Relaxed structures: Pnma Ni2Si(100) on Pnma BaH2(011)

5 cells of Ni2Si(100) on 2 of BaH2(011), with [001] along [100]; the film is strained by −3.6% and −4.3% in the plane and +7.6% along its normal. The learned potential PET-MAD placed the film on the substrate, for up to three pairs of terminations. DFT then relaxed up to 6 Å on each side of the interface, with the rest of the substrate held and the rest of the film rigid, and the same atoms of each slab alone.

The interface (40 Ba, 80 H, 100 Ni and 50 Si atoms), relaxed in r2SCAN+rVV10:
270
Lattice="6.7464 0 0 0 17.6967 0 0 0 44.8" pbc="T T F"
H 3.836 0.054 7.077
H 6.288 4.466 7.063
H 3.836 8.902 7.077
H 6.288 13.315 7.063
H 2.4 2.641 7.621
H 0.981 7.066 7.622
H 2.4 11.489 7.621
H 0.981 15.914 7.622
Ba 4.946 2.368 7.798
Ba 5.181 6.792 7.8
Ba 4.946 11.216 7.798
Ba 5.181 15.641 7.8
Ba 1.756 0.407 8.772
Ba 1.622 4.83 8.771
Ba 1.756 9.256 8.772
Ba 1.622 13.678 8.771
H 5.924 0.181 8.883
H 4.2 4.601 8.885
H 5.924 9.03 8.883
H 4.2 13.449 8.885
H 0.107 2.832 9.899
H 3.264 7.255 9.897
H 0.107 11.68 9.899
H 3.264 16.103 9.897
H 3.645 1.917 10.374
H 6.471 6.338 10.371
H 3.645 10.765 10.374
H 6.471 15.186 10.371
H 1.032 0.176 11.281
H 2.341 4.601 11.282
H 1.032 9.024 11.281
H 2.341 13.449 11.282
Ba 4.943 4.293 11.429
Ba 5.177 8.719 11.429
Ba 4.943 13.142 11.429
Ba 5.177 17.567 11.429
Ba 1.619 2.419 12.437
Ba 1.754 6.843 12.437
Ba 1.619 11.267 12.437
Ba 1.754 15.691 12.437
H 5.764 2.114 12.597
H 4.355 6.538 12.597
H 5.764 10.963 12.597
H 4.355 15.387 12.597
H 3.174 0.367 13.518
H 0.199 4.792 13.518
H 3.174 9.216 13.518
H 0.199 13.64 13.518
H 3.572 3.853 14.013
H 6.548 8.277 14.013
H 3.572 12.701 14.013
H 6.548 17.125 14.013
H 0.982 2.106 14.934
H 2.391 6.53 14.934
H 0.982 10.954 14.934
H 2.391 15.379 14.934
Ba 5.127 1.802 15.095
Ba 4.992 6.226 15.095
Ba 5.127 10.65 15.095
Ba 4.992 15.074 15.095
Ba 1.619 4.344 16.087
Ba 1.754 8.768 16.087
Ba 1.619 13.192 16.087
Ba 1.754 17.616 16.087
H 5.764 4.039 16.248
H 4.355 8.464 16.248
H 5.764 12.888 16.248
H 4.355 17.312 16.248
H 3.174 2.293 17.169
H 0.199 6.717 17.169
H 3.174 11.141 17.169
H 0.199 15.565 17.169
H 6.548 1.354 17.664
H 3.572 5.778 17.664
H 6.548 10.202 17.664
H 3.572 14.626 17.664
H 0.982 4.031 18.585
H 2.391 8.456 18.585
H 0.982 12.88 18.585
H 2.391 17.304 18.585
Ba 5.127 3.727 18.746
Ba 4.992 8.151 18.746
Ba 5.127 12.575 18.746
Ba 4.992 16.999 18.746
Ba 1.722 1.823 19.71
Ba 1.774 10.718 19.699
Ba 1.633 15.127 19.685
H 4.316 1.545 19.819
Ba 1.629 6.227 19.814
H 5.795 14.817 19.844
H 4.381 10.391 19.925
H 5.744 5.984 19.97
H 0.206 8.614 20.823
H 3.219 13.15 20.788
H 3.25 4.027 20.942
H 0.074 17.493 20.888
H 6.519 3.413 21.23
H 3.624 7.76 21.225
H 6.477 12.119 21.314
H 3.654 16.511 21.278
H 2.518 10.659 22.097
H 0.906 14.804 22.088
H 2.295 1.404 22.166
Ba 4.886 1.558 22.322
Ba 5.174 14.424 22.33
H 1.103 5.99 22.387
Ba 5.03 9.942 22.462
Ba 5.156 5.867 22.577
Ba 1.742 8.556 23.203
Ba 1.721 12.774 23.345
Ba 1.461 3.451 23.399
Ba 1.66 16.843 23.357
H 3.977 3.937 23.812
H 3.967 7.754 23.805
H 3.984 11.73 23.849
H 3.302 14.868 23.924
H 3.729 0.298 23.984
H 0.129 1.109 24.032
H 0.202 10.826 24.04
H 6.402 7.675 24.117
Ni 3.961 11.253 25.305
Ni 3.913 14.822 25.337
Ni 3.941 0.709 25.398
Ni 4.035 4.197 25.351
Ni 3.979 7.725 25.354
Ni 6.521 0.728 25.497
Ni 6.52 11.203 25.485
Ni 6.494 7.738 25.638
Ni 6.44 14.823 25.746
Si 5.212 13.017 25.927
Si 5.197 16.627 25.912
Ni 6.52 4.213 26.024
Si 5.245 2.436 26.096
Si 5.252 5.975 26.133
Si 5.224 9.507 26.091
Si 1.852 0.716 26.235
Si 1.854 11.226 26.194
Si 1.827 14.816 26.223
Si 1.937 4.252 26.342
Si 1.873 7.709 26.252
Ni 3.102 9.504 26.832
Ni 3.092 13.031 26.822
Ni 3.083 16.597 26.846
Ni 3.123 2.448 26.902
Ni 3.161 5.988 26.911
Ni 0.522 12.976 27.253
Ni 0.512 16.657 27.261
Ni 0.6 2.367 27.401
Ni 0.615 6.054 27.41
Ni 0.54 9.512 27.358
Ni 4.919 0.637 27.731
Ni 4.935 11.305 27.694
Ni 4.916 7.767 27.753
Ni 4.816 14.817 27.765
Ni 4.776 4.201 27.87
Ni 2.355 11.282 28.434
Ni 2.355 0.656 28.475
Ni 2.365 7.758 28.488
Ni 2.325 14.813 28.452
Ni 2.332 4.21 28.569
Si 0.157 14.816 28.733
Si 0.188 0.638 28.849
Si 0.142 4.204 28.76
Si 0.199 11.296 28.832
Si 0.194 7.774 28.856
Si 3.613 9.533 28.998
Si 3.607 13.05 28.977
Si 3.604 16.58 28.993
Si 3.589 2.418 29.065
Si 3.585 5.989 29.088
Ni 5.733 2.426 29.449
Ni 5.734 5.983 29.449
Ni 5.738 13.062 29.44
Ni 5.736 16.569 29.445
Ni 5.734 9.539 29.453
Ni 1.489 13.051 30.042
Ni 1.482 16.579 30.046
Ni 1.456 2.422 30.069
Ni 1.451 5.987 30.077
Ni 1.488 9.526 30.051
Ni 4.055 0.645 30.471
Ni 4.071 4.202 30.495
Ni 4.062 7.77 30.474
Ni 4.044 11.294 30.459
Ni 4.041 14.815 30.454
Ni 6.552 0.668 31.089
Ni 6.552 4.208 31.089
Ni 6.552 7.747 31.089
Ni 6.552 11.286 31.089
Ni 6.552 14.826 31.089
Si 1.962 0.664 31.494
Si 1.962 4.203 31.494
Si 1.962 7.742 31.494
Si 1.962 11.282 31.494
Si 1.962 14.821 31.494
Si 5.335 2.433 31.664
Si 5.335 5.973 31.664
Si 5.335 9.512 31.664
Si 5.335 13.051 31.664
Si 5.335 16.591 31.664
Ni 3.179 2.438 32.069
Ni 3.179 5.977 32.069
Ni 3.179 9.516 32.069
Ni 3.179 13.056 32.069
Ni 3.179 16.595 32.069
Ni 0.684 2.436 32.696
Ni 0.684 5.976 32.696
Ni 0.684 9.515 32.696
Ni 0.684 13.054 32.696
Ni 0.684 16.593 32.696
Ni 4.857 0.665 33.118
Ni 4.857 4.205 33.118
Ni 4.857 7.744 33.118
Ni 4.857 11.284 33.118
Ni 4.857 14.823 33.118
Ni 2.365 0.665 33.699
Ni 2.365 4.204 33.699
Ni 2.365 7.744 33.699
Ni 2.365 11.283 33.699
Ni 2.365 14.822 33.699
Si 0.221 0.665 34.148
Si 0.221 4.204 34.148
Si 0.221 7.743 34.148
Si 0.221 11.283 34.148
Si 0.221 14.822 34.148
Si 3.569 2.434 34.333
Si 3.569 5.973 34.333
Si 3.569 9.513 34.333
Si 3.569 13.052 34.333
Si 3.569 16.591 34.333
Ni 5.724 2.435 34.736
Ni 5.724 5.974 34.736
Ni 5.724 9.514 34.736
Ni 5.724 13.053 34.736
Ni 5.724 16.592 34.736
Ni 1.494 2.434 35.332
Ni 1.494 5.973 35.332
Ni 1.494 9.513 35.332
Ni 1.494 13.052 35.332
Ni 1.494 16.591 35.332
Ni 3.985 0.663 35.793
Ni 3.985 4.203 35.793
Ni 3.985 7.742 35.793
Ni 3.985 11.281 35.793
Ni 3.985 14.821 35.793
Ni 6.495 0.665 36.334
Ni 6.495 4.204 36.334
Ni 6.495 7.743 36.334
Ni 6.495 11.283 36.334
Ni 6.495 14.822 36.334
Si 5.27 2.434 37.006
Si 5.27 5.973 37.006
Si 5.27 9.512 37.006
Si 5.27 13.052 37.006
Si 5.27 16.591 37.006
Si 1.877 0.664 37.081
Si 1.877 4.203 37.081
Si 1.877 7.742 37.081
Si 1.877 11.282 37.081
Si 1.877 14.821 37.081
Ni 3.136 2.434 37.363
Ni 3.136 5.973 37.363
Ni 3.136 9.512 37.363
Ni 3.136 13.052 37.363
Ni 3.136 16.591 37.363
Ni 0.648 2.436 37.748
Ni 0.648 5.976 37.748
Ni 0.648 9.515 37.748
Ni 0.648 13.054 37.748
Ni 0.648 16.593 37.748

The slab of Pnma BaH2(011) alone (40 Ba and 80 H atoms), relaxed in r2SCAN+rVV10:
120
Lattice="6.7464 0 0 0 17.6967 0 0 0 30.24" pbc="T T F"
H 3.836 0.054 6.608
H 6.288 4.466 6.593
H 3.836 8.902 6.608
H 6.288 13.315 6.593
H 2.4 2.641 7.151
H 0.981 7.066 7.152
H 2.4 11.489 7.151
H 0.981 15.914 7.152
Ba 4.946 2.368 7.328
Ba 5.181 6.792 7.331
Ba 4.946 11.216 7.328
Ba 5.181 15.641 7.331
Ba 1.756 0.407 8.302
Ba 1.622 4.83 8.301
Ba 1.756 9.256 8.302
Ba 1.622 13.678 8.301
H 5.924 0.181 8.413
H 4.2 4.601 8.415
H 5.924 9.03 8.413
H 4.2 13.449 8.415
H 0.107 2.832 9.43
H 3.264 7.255 9.427
H 0.107 11.68 9.43
H 3.264 16.103 9.427
H 3.645 1.917 9.904
H 6.471 6.338 9.901
H 3.645 10.765 9.904
H 6.471 15.186 9.901
H 1.032 0.176 10.811
H 2.341 4.601 10.812
H 1.032 9.024 10.811
H 2.341 13.449 10.812
Ba 4.943 4.293 10.959
Ba 5.177 8.719 10.959
Ba 4.943 13.142 10.959
Ba 5.177 17.567 10.959
Ba 1.619 2.419 11.967
Ba 1.754 6.843 11.967
Ba 1.619 11.267 11.967
Ba 1.754 15.691 11.967
H 5.764 2.114 12.127
H 4.355 6.538 12.127
H 5.764 10.963 12.127
H 4.355 15.387 12.127
H 3.174 0.367 13.048
H 0.199 4.792 13.048
H 3.174 9.216 13.048
H 0.199 13.64 13.048
H 3.572 3.853 13.543
H 6.548 8.277 13.543
H 3.572 12.701 13.543
H 6.548 17.125 13.543
H 0.982 2.106 14.464
H 2.391 6.53 14.464
H 0.982 10.954 14.464
H 2.391 15.379 14.464
Ba 5.127 1.802 14.625
Ba 4.992 6.226 14.625
Ba 5.127 10.65 14.625
Ba 4.992 15.074 14.625
Ba 1.619 4.344 15.617
Ba 1.754 8.768 15.617
Ba 1.619 13.192 15.617
Ba 1.754 17.616 15.617
H 5.764 4.039 15.778
H 4.355 8.464 15.778
H 5.764 12.888 15.778
H 4.355 17.312 15.778
H 3.174 2.293 16.699
H 0.199 6.717 16.699
H 3.174 11.141 16.699
H 0.199 15.565 16.699
H 6.548 1.354 17.194
H 3.572 5.778 17.194
H 6.548 10.202 17.194
H 3.572 14.626 17.194
H 0.982 4.031 18.115
H 2.391 8.456 18.115
H 0.982 12.88 18.115
H 2.391 17.304 18.115
Ba 5.127 3.727 18.276
Ba 4.992 8.151 18.276
Ba 5.127 12.575 18.276
Ba 4.992 16.999 18.276
Ba 1.8 1.84 19.281
Ba 1.573 6.265 19.281
Ba 1.802 10.689 19.28
Ba 1.572 15.113 19.281
H 4.415 1.553 19.439
H 5.704 5.977 19.44
H 4.416 10.401 19.439
H 5.703 14.826 19.44
H 3.125 4.222 20.356
H 0.249 8.647 20.357
H 3.125 13.072 20.356
H 0.247 17.495 20.357
H 6.637 3.321 20.799
H 3.482 7.741 20.8
H 6.64 12.167 20.798
H 3.48 16.593 20.8
H 2.541 1.529 21.821
H 0.832 5.953 21.82
H 2.544 10.377 21.82
H 0.83 14.802 21.821
Ba 5.131 1.318 21.936
Ba 4.988 5.74 21.937
Ba 5.135 10.166 21.936
Ba 4.987 14.592 21.937
Ba 1.798 3.777 22.884
Ba 1.577 8.201 22.883
Ba 1.799 12.626 22.883
Ba 1.574 17.051 22.885
H 4.35 3.498 23.106
H 5.77 7.922 23.103
H 4.352 12.348 23.102
H 5.768 16.773 23.104
H 0.468 1.669 23.614
H 2.904 6.091 23.614
H 0.472 10.516 23.612
H 2.903 14.941 23.615

The strained slab of Pnma Ni2Si(100) alone (100 Ni and 50 Si atoms), relaxed in r2SCAN+rVV10:
150
Lattice="6.7464 0 0 0 17.6967 0 0 0 25.6" pbc="T T F"
Ni 4.085 0.676 6.628
Ni 4.085 4.215 6.628
Ni 4.085 7.754 6.628
Ni 4.085 11.294 6.628
Ni 4.085 14.833 6.627
Si 5.285 2.445 7.209
Si 5.285 5.985 7.211
Si 5.285 9.524 7.209
Si 5.284 13.063 7.211
Si 5.285 16.602 7.21
Ni 6.542 0.675 7.346
Ni 6.542 4.215 7.343
Ni 6.542 7.754 7.345
Ni 6.542 11.294 7.344
Ni 6.542 14.833 7.341
Si 1.983 0.676 7.351
Si 1.984 4.215 7.351
Si 1.983 7.755 7.351
Si 1.983 11.294 7.351
Si 1.984 14.833 7.351
Ni 3.176 2.446 8.04
Ni 3.176 5.985 8.04
Ni 3.176 9.524 8.04
Ni 3.176 13.063 8.04
Ni 3.176 16.603 8.04
Ni 0.771 2.446 8.67
Ni 0.77 5.985 8.671
Ni 0.771 9.524 8.67
Ni 0.77 13.064 8.67
Ni 0.77 16.602 8.67
Ni 4.8 0.676 9.141
Ni 4.801 4.216 9.14
Ni 4.8 7.755 9.141
Ni 4.8 11.294 9.141
Ni 4.801 14.834 9.14
Ni 2.348 0.676 9.678
Ni 2.348 4.215 9.678
Ni 2.348 7.754 9.678
Ni 2.348 11.294 9.678
Ni 2.348 14.833 9.678
Si 0.167 0.676 9.983
Si 0.168 4.216 9.984
Si 0.167 7.755 9.984
Si 0.167 11.294 9.984
Si 0.168 14.834 9.985
Si 3.597 2.446 10.236
Si 3.597 5.985 10.237
Si 3.596 9.524 10.236
Si 3.597 13.064 10.237
Si 3.597 16.603 10.236
Ni 5.756 2.446 10.681
Ni 5.756 5.985 10.681
Ni 5.756 9.525 10.681
Ni 5.756 13.064 10.681
Ni 5.756 16.604 10.681
Ni 1.485 2.445 11.29
Ni 1.485 5.984 11.29
Ni 1.485 9.523 11.29
Ni 1.485 13.063 11.29
Ni 1.485 16.602 11.29
Ni 4.066 0.676 11.715
Ni 4.066 4.215 11.715
Ni 4.066 7.755 11.715
Ni 4.066 11.294 11.715
Ni 4.066 14.834 11.715
Ni 6.565 0.678 12.31
Ni 6.565 4.218 12.31
Ni 6.565 7.757 12.31
Ni 6.565 11.296 12.31
Ni 6.565 14.836 12.31
Si 1.975 0.673 12.714
Si 1.975 4.213 12.714
Si 1.975 7.752 12.714
Si 1.975 11.291 12.714
Si 1.975 14.831 12.714
Si 5.347 2.443 12.885
Si 5.347 5.982 12.885
Si 5.347 9.522 12.885
Si 5.347 13.061 12.885
Si 5.347 16.601 12.885
Ni 3.191 2.447 13.29
Ni 3.191 5.987 13.29
Ni 3.191 9.526 13.29
Ni 3.191 13.066 13.29
Ni 3.191 16.605 13.29
Ni 0.696 2.446 13.916
Ni 0.696 5.985 13.916
Ni 0.696 9.524 13.916
Ni 0.696 13.064 13.916
Ni 0.696 16.603 13.916
Ni 4.87 0.675 14.338
Ni 4.87 4.215 14.338
Ni 4.87 7.754 14.338
Ni 4.87 11.293 14.338
Ni 4.87 14.833 14.338
Ni 2.377 0.675 14.919
Ni 2.377 4.214 14.919
Ni 2.377 7.753 14.919
Ni 2.377 11.293 14.919
Ni 2.377 14.832 14.919
Si 0.234 0.674 15.368
Si 0.234 4.214 15.368
Si 0.234 7.753 15.368
Si 0.234 11.293 15.368
Si 0.234 14.832 15.368
Si 3.581 2.444 15.553
Si 3.581 5.983 15.553
Si 3.581 9.522 15.553
Si 3.581 13.062 15.553
Si 3.581 16.601 15.553
Ni 5.737 2.445 15.957
Ni 5.737 5.984 15.957
Ni 5.737 9.523 15.957
Ni 5.737 13.062 15.957
Ni 5.737 16.602 15.957
Ni 1.506 2.444 16.552
Ni 1.506 5.983 16.552
Ni 1.506 9.522 16.552
Ni 1.506 13.062 16.552
Ni 1.506 16.601 16.552
Ni 3.997 0.673 17.013
Ni 3.997 4.212 17.013
Ni 3.997 7.752 17.013
Ni 3.997 11.291 17.013
Ni 3.997 14.83 17.013
Ni 6.507 0.674 17.554
Ni 6.507 4.214 17.554
Ni 6.507 7.753 17.554
Ni 6.507 11.292 17.554
Ni 6.507 14.832 17.554
Si 5.283 2.443 18.226
Si 5.283 5.983 18.226
Si 5.283 9.522 18.226
Si 5.283 13.062 18.226
Si 5.283 16.601 18.226
Si 1.889 0.673 18.302
Si 1.889 4.213 18.302
Si 1.889 7.752 18.302
Si 1.889 11.291 18.302
Si 1.889 14.831 18.302
Ni 3.148 2.443 18.583
Ni 3.148 5.983 18.583
Ni 3.148 9.522 18.583
Ni 3.148 13.062 18.583
Ni 3.148 16.601 18.583
Ni 0.661 2.446 18.969
Ni 0.661 5.985 18.969
Ni 0.661 9.524 18.969
Ni 0.661 13.064 18.969
Ni 0.661 16.603 18.969

The interface (40 Ba, 80 H, 100 Ni and 50 Si atoms), relaxed in r2SCAN+rVV10:
270
Lattice="6.7464 0 0 0 17.6967 0 0 0 43.2" pbc="T T F"
H 3.836 0.054 6.55
H 6.288 4.466 6.535
H 3.836 8.902 6.55
H 6.288 13.315 6.535
H 2.4 2.641 7.093
H 0.981 7.066 7.094
H 2.4 11.489 7.093
H 0.981 15.914 7.094
Ba 4.946 2.368 7.27
Ba 5.181 6.792 7.272
Ba 4.946 11.216 7.27
Ba 5.181 15.641 7.272
Ba 1.756 0.407 8.244
Ba 1.622 4.83 8.243
Ba 1.756 9.256 8.244
Ba 1.622 13.678 8.243
H 5.924 0.181 8.355
H 4.2 4.601 8.357
H 5.924 9.03 8.355
H 4.2 13.449 8.357
H 0.107 2.832 9.371
H 3.264 7.255 9.369
H 0.107 11.68 9.371
H 3.264 16.103 9.369
H 3.645 1.917 9.846
H 6.471 6.338 9.843
H 3.645 10.765 9.846
H 6.471 15.186 9.843
H 1.032 0.176 10.753
H 2.341 4.601 10.754
H 1.032 9.024 10.753
H 2.341 13.449 10.754
Ba 4.943 4.293 10.901
Ba 5.177 8.719 10.901
Ba 4.943 13.142 10.901
Ba 5.177 17.567 10.901
Ba 1.619 2.419 11.909
Ba 1.754 6.843 11.909
Ba 1.619 11.267 11.909
Ba 1.754 15.691 11.909
H 5.764 2.114 12.069
H 4.355 6.538 12.069
H 5.764 10.963 12.069
H 4.355 15.387 12.069
H 3.174 0.367 12.99
H 0.199 4.792 12.99
H 3.174 9.216 12.99
H 0.199 13.64 12.99
H 3.572 3.853 13.485
H 6.548 8.277 13.485
H 3.572 12.701 13.485
H 6.548 17.125 13.485
H 0.982 2.106 14.406
H 2.391 6.53 14.406
H 0.982 10.954 14.406
H 2.391 15.379 14.406
Ba 5.127 1.802 14.567
Ba 4.992 6.226 14.567
Ba 5.127 10.65 14.567
Ba 4.992 15.074 14.567
Ba 1.619 4.344 15.559
Ba 1.754 8.768 15.559
Ba 1.619 13.192 15.559
Ba 1.754 17.616 15.559
H 5.764 4.039 15.72
H 4.355 8.464 15.72
H 5.764 12.888 15.72
H 4.355 17.312 15.72
H 3.174 2.293 16.641
H 0.199 6.717 16.641
H 3.174 11.141 16.641
H 0.199 15.565 16.641
H 6.548 1.354 17.136
H 3.572 5.778 17.136
H 6.548 10.202 17.136
H 3.572 14.626 17.136
H 0.982 4.031 18.057
H 2.391 8.456 18.057
H 0.982 12.88 18.057
H 2.391 17.304 18.057
Ba 5.127 3.727 18.218
Ba 4.992 8.151 18.218
Ba 5.127 12.575 18.218
Ba 4.992 16.999 18.218
Ba 1.607 6.276 19.113
Ba 1.764 1.853 19.194
Ba 1.746 10.693 19.166
Ba 1.654 15.076 19.235
H 5.767 5.97 19.318
H 4.329 10.4 19.272
H 4.372 1.543 19.45
H 5.79 14.81 19.434
H 3.205 4.302 20.256
H 0.111 8.577 20.266
H 3.256 13.005 20.34
H 0.223 17.519 20.363
H 3.556 7.727 20.568
H 6.465 3.262 20.728
H 6.547 12.135 20.763
H 3.785 16.507 20.798
H 0.883 5.981 21.541
H 2.364 10.362 21.605
H 2.49 1.616 21.672
Ba 4.95 10.076 21.736
H 1.043 14.782 21.716
Ba 5.095 5.871 21.821
Ba 5.03 1.341 22.07
Ba 5.265 14.469 22.058
Ba 1.628 8.13 22.631
Ba 1.641 3.837 22.654
Ba 1.861 17.034 22.664
Ba 1.718 12.506 22.873
H 4.147 7.997 22.989
H 4.222 12.105 23.059
H 4.212 3.865 23.165
H 3.155 14.894 23.33
H 0.24 10.144 23.549
H 6.176 16.916 23.464
H 6.674 2.354 23.645
H 2.955 5.657 23.929
Ni 4.364 8.089 24.526
Ni 4.562 11.584 24.489
Ni 4.039 4.58 24.565
Ni 3.28 15.059 24.858
Ni 3.357 0.985 24.961
Ni 6.538 9.841 24.972
Ni 6.508 16.891 25.009
Ni 6.559 2.837 25.087
Ni 6.486 6.348 25.06
Ni 2.317 6.354 25.237
Ni 6.541 13.206 25.256
Ni 2.303 9.773 25.386
Si 0.977 15.069 25.556
Si 0.989 1.028 25.721
Si 4.362 16.849 25.721
Si 4.412 2.773 25.808
Si 0.99 8.043 25.85
Si 4.369 13.31 25.837
Ni 2.212 2.866 25.876
Si 0.989 4.681 25.877
Si 4.412 9.817 25.922
Si 4.417 6.35 25.951
Si 1.004 11.451 26.034
Ni 2.133 16.885 26.033
Ni 2.162 13.279 26.068
Ni 5.543 0.961 26.465
Ni 5.582 15.103 26.469
Ni 5.606 4.54 26.57
Ni 5.651 8.1 26.624
Ni 5.614 11.525 26.683
Ni 3.027 8.016 27.124
Ni 3.087 4.682 27.171
Ni 3.115 11.414 27.218
Ni 3.184 15.111 27.3
Ni 3.099 1.026 27.352
Ni 0.46 2.737 27.619
Ni 0.627 6.308 27.607
Ni 0.624 9.755 27.603
Ni 0.365 16.915 27.639
Ni 0.401 13.334 27.761
Ni 4.731 2.77 28.122
Ni 4.688 16.909 28.097
Ni 4.813 6.305 28.2
Ni 4.797 9.792 28.237
Ni 4.707 13.322 28.156
Si 2.568 2.8 28.569
Si 2.542 13.333 28.557
Si 2.509 16.901 28.557
Si 5.947 0.98 28.706
Si 6.02 4.517 28.748
Si 2.664 6.304 28.67
Si 2.653 9.769 28.671
Si 5.94 15.132 28.709
Si 6.056 8.043 28.8
Si 5.984 11.583 28.858
Ni 1.361 15.131 29.249
Ni 1.358 0.993 29.25
Ni 1.406 4.533 29.258
Ni 1.432 8.038 29.282
Ni 1.401 11.554 29.254
Ni 3.894 0.98 29.828
Ni 3.923 4.506 29.806
Ni 3.935 8.043 29.828
Ni 3.88 11.594 29.833
Ni 3.883 15.131 29.814
Ni 6.399 2.741 30.219
Ni 6.39 16.902 30.213
Ni 6.42 6.269 30.265
Ni 6.427 9.805 30.272
Ni 6.407 13.384 30.265
Ni 2.178 2.74 30.889
Ni 2.178 6.279 30.889
Ni 2.178 9.818 30.889
Ni 2.178 13.357 30.889
Ni 2.178 16.897 30.889
Si 4.335 2.744 31.293
Si 4.335 6.283 31.293
Si 4.335 9.823 31.293
Si 4.335 13.362 31.293
Si 4.335 16.901 31.293
Si 0.961 0.975 31.464
Si 0.961 4.514 31.464
Si 0.961 8.053 31.464
Si 0.961 11.593 31.464
Si 0.961 15.132 31.464
Ni 5.547 0.969 31.898
Ni 5.547 4.509 31.898
Ni 5.547 8.048 31.898
Ni 5.547 11.587 31.898
Ni 5.547 15.127 31.898
Ni 3.096 0.969 32.43
Ni 3.096 4.509 32.43
Ni 3.096 8.048 32.43
Ni 3.096 11.587 32.43
Ni 3.096 15.127 32.43
Ni 0.394 2.744 32.837
Ni 0.394 6.283 32.837
Ni 0.394 9.823 32.837
Ni 0.394 13.362 32.837
Ni 0.394 16.901 32.837
Ni 4.712 2.74 33.541
Ni 4.712 6.279 33.541
Ni 4.712 9.819 33.541
Ni 4.712 13.358 33.541
Ni 4.712 16.897 33.541
Si 2.522 2.741 33.807
Si 2.522 6.281 33.807
Si 2.522 9.82 33.807
Si 2.522 13.36 33.807
Si 2.522 16.899 33.807
Si 5.881 0.971 34.2
Si 5.881 4.51 34.2
Si 5.881 8.049 34.2
Si 5.881 11.589 34.2
Si 5.881 15.128 34.2
Ni 1.335 0.972 34.364
Ni 1.335 4.512 34.364
Ni 1.335 8.051 34.364
Ni 1.335 11.59 34.364
Ni 1.335 15.13 34.364
Ni 3.713 0.972 35.039
Ni 3.713 4.511 35.039
Ni 3.713 8.05 35.039
Ni 3.713 11.59 35.039
Ni 3.713 15.129 35.039
Ni 6.657 2.741 35.426
Ni 6.657 6.28 35.426
Ni 6.657 9.819 35.426
Ni 6.657 13.359 35.426
Ni 6.657 16.898 35.426
Ni 2.235 2.743 36.071
Ni 2.235 6.282 36.071
Ni 2.235 9.821 36.071
Ni 2.235 13.361 36.071
Ni 2.235 16.9 36.071
Si 4.4 2.74 36.407
Si 4.4 6.279 36.407
Si 4.4 9.818 36.407
Si 4.4 13.357 36.407
Si 4.4 16.897 36.407
Si 1.074 0.973 36.705
Ni 5.622 0.97 36.706
Si 1.074 4.512 36.705
Ni 5.622 4.509 36.706
Ni 5.622 8.048 36.706
Si 1.074 8.051 36.705
Si 1.074 11.591 36.705
Ni 5.622 11.588 36.706
Si 1.074 15.13 36.705
Ni 5.622 15.127 36.706
